Relaxed crystal structures

La3Au3Sb4 (I-43d), relaxed in r2SCAN:
{"group": "I-43d", "cell": {"a": 10.211}, "sites": [["La", "12a", 0.375, 0, 0.25], ["Au", "12b", 0.875, 0, 0.25], ["Sb", "16c", 0.0839, 0.0839, 0.0839]]}

ZnBe3Te4 (P-43m), relaxed in r2SCAN:
{"group": "P-43m", "cell": {"a": 5.779}, "sites": [["Zn", "1a", 0, 0, 0], ["Be", "3c", 0, 0.5, 0.5], ["Te", "4e", 0.2596, 0.2596, 0.2596]]}

ZnBe3Te4 (I-42m), relaxed in r2SCAN:
{"group": "I-42m", "cell": {"a": 5.78, "c": 11.528}, "sites": [["Zn", "2a", 0, 0, 0], ["Be", "2b", 0, 0, 0.5], ["Be", "4d", 0, 0.5, 0.25], ["Te", "8i", 0.2627, 0.2627, 0.1299]]}

Hg2ZnTe3 (Cc), relaxed in r2SCAN:
{"group": "Cc", "cell": {"a": 7.837, "b": 13.622, "c": 7.834, "beta": 109.22}, "sites": [["Hg", "4a", 0, 0.0843, 0], ["Hg", "4a", 0.0029, 0.2551, 0.5], ["Zn", "4a", 0.0003, 0.4199, 0.9988], ["Te", "4a", 0.1161, 0.426, 0.3594], ["Te", "4a", 0.1206, 0.2601, 0.8824], ["Te", "4a", 0.1422, 0.0847, 0.383]]}

Hg2ZnTe3 (Cc), relaxed in r2SCANh:
{"group": "Cc", "cell": {"a": 7.823, "b": 13.59, "c": 7.82, "beta": 109.25}, "sites": [["Hg", "4a", 0, 0.0842, 0], ["Hg", "4a", 0.0027, 0.2549, 0.4999], ["Zn", "4a", 0.0004, 0.4198, 0.9987], ["Te", "4a", 0.1164, 0.4256, 0.3599], ["Te", "4a", 0.1207, 0.2598, 0.882], ["Te", "4a", 0.1418, 0.0847, 0.3827]]}

HgZn3Te4 (Pmn21), relaxed in r2SCAN:
{"group": "Pmn2_1", "cell": {"a": 8.777, "b": 7.591, "c": 7.227}, "sites": [["Hg", "2a", 0, 0.1654, 0], ["Zn", "2a", 0, 0.8278, 0.4958], ["Zn", "4b", 0.2496, 0.3354, 0.4944], ["Te", "2a", 0, 0.1623, 0.3908], ["Te", "2a", 0, 0.8151, 0.8626], ["Te", "4b", 0.2389, 0.6598, 0.3615]]}

HgZn3Te4 (I-42m), relaxed in r2SCAN:
{"group": "I-42m", "cell": {"a": 6.23, "c": 12.408}, "sites": [["Hg", "2a", 0, 0, 0], ["Zn", "2b", 0, 0, 0.5], ["Zn", "4d", 0, 0.5, 0.25], ["Te", "8i", 0.2627, 0.2627, 0.1303]]}
